Relaxed surfaces of Ta5FeRu6 (Immm)

Miller indices refer to the conventional cell with roughly a = 4.3 Å, b = 6.9 Å, c = 12.7 Å. A slab's termination, or an adsorbate's site, needn't be the most stable one. Unless it was free, the lattice is the bulk crystal's, which may come from another functional.

A (123) slab (8 Fe, 48 Ru and 40 Ta atoms), relaxed in r2SCAN with the first 48 atoms held:
96
Lattice="12.918 0 0 4.8216 12.693 0 0 0 21.9456" pbc="T T F"
Ta 13.005 0.766 6.338
Ta 14.697 4.85 6.317
Ta 11.868 6.014 6.289
Ta 8.957 7.112 6.338
Ta 10.649 11.197 6.317
Ta 7.819 12.361 6.289
Fe 10.267 1.741 6.414
Ta 4.679 3.74 6.375
Ru 3.963 6.274 6.411
Fe 6.218 8.087 6.414
Ta 13.549 10.086 6.375
Ru 12.833 12.621 6.411
Ta 7.578 2.624 6.525
Ru 12.522 3.355 6.532
Ru 9.711 4.465 6.535
Ru 6.812 5.327 6.5
Ta 3.53 8.971 6.525
Ru 8.474 9.702 6.532
Ru 5.663 10.812 6.535
Ru 15.682 11.674 6.5
Ru 5.244 1.167 6.557
Ru 2.432 2.222 6.582
Ru 14.113 7.513 6.557
Ru 11.302 8.568 6.582
Ta 5.329 6.193 8.449
Ta 14.199 12.54 8.449
Ru 1.611 0.118 8.524
Ru 3.228 4.337 8.534
Ta 8.222 5.046 8.52
Ru 13.296 5.353 8.483
Ru 10.481 6.464 8.524
Ru 12.097 10.684 8.534
Ta 17.092 11.392 8.52
Ru 9.247 11.7 8.483
Fe 6.689 0.712 8.598
Ta 11.123 3.885 8.598
Fe 15.558 7.059 8.598
Ta 7.075 10.232 8.598
Ru 11.766 1.307 8.673
Ta 4 1.577 8.747
Ru 8.951 2.418 8.713
Ta 1.106 2.725 8.677
Ru 6.101 3.434 8.663
Ru 7.717 7.653 8.673
Ta 12.869 7.924 8.747
Ru 4.903 8.764 8.713
Ta 9.976 9.072 8.677
Ru 14.971 9.78 8.663
Ru 9.741 4.508 10.813
Ta 14.673 5.16 10.777
Ru 6.888 5.586 10.82
Fe 11.974 6.113 10.791
Ru 5.693 10.854 10.814
Ta 10.624 11.507 10.776
Ru 15.759 11.932 10.821
Fe 7.926 12.46 10.791
Ru 8.128 0.3 10.896
Ta 10.378 1.847 10.943
Ru 2.507 2.436 10.928
Ta 7.531 2.952 10.927
Ru 12.586 3.439 10.872
Ta 4.668 4.03 10.854
Ru 4.08 6.647 10.896
Ta 6.329 8.194 10.942
Ru 11.376 8.782 10.928
Ta 16.4 9.298 10.927
Ru 8.537 9.786 10.872
Ta 13.537 10.376 10.853
Ta 0.358 0.719 10.954
Ru 5.344 1.412 10.975
Ta 9.227 7.066 10.955
Ru 14.214 7.757 10.975
Ru 11.817 1.469 12.945
Ru 8.922 2.338 12.938
Ru 6.102 3.44 12.948
Ru 3.283 4.55 12.897
Ru 13.382 5.61 12.908
Ru 7.772 7.819 12.945
Ru 4.875 8.684 12.937
Ru 14.971 9.785 12.948
Ru 12.153 10.896 12.896
Ru 9.332 11.956 12.907
Ru 1.74 0.477 12.987
Ta 11.061 4.167 13.005
Ru 10.612 6.823 12.989
Ta 7.012 10.511 13.006
Ta 13.963 3.025 13.138
Fe 8.362 5.085 13.094
Ta 5.652 6.05 13.115
Ta 9.916 9.373 13.138
Fe 17.228 11.432 13.095
Ta 14.522 12.396 13.115
Ta 6.77 0.76 13.16
Ta 3.92 1.887 13.157
Ta 2.722 7.107 13.161
Ta 12.791 8.233 13.157
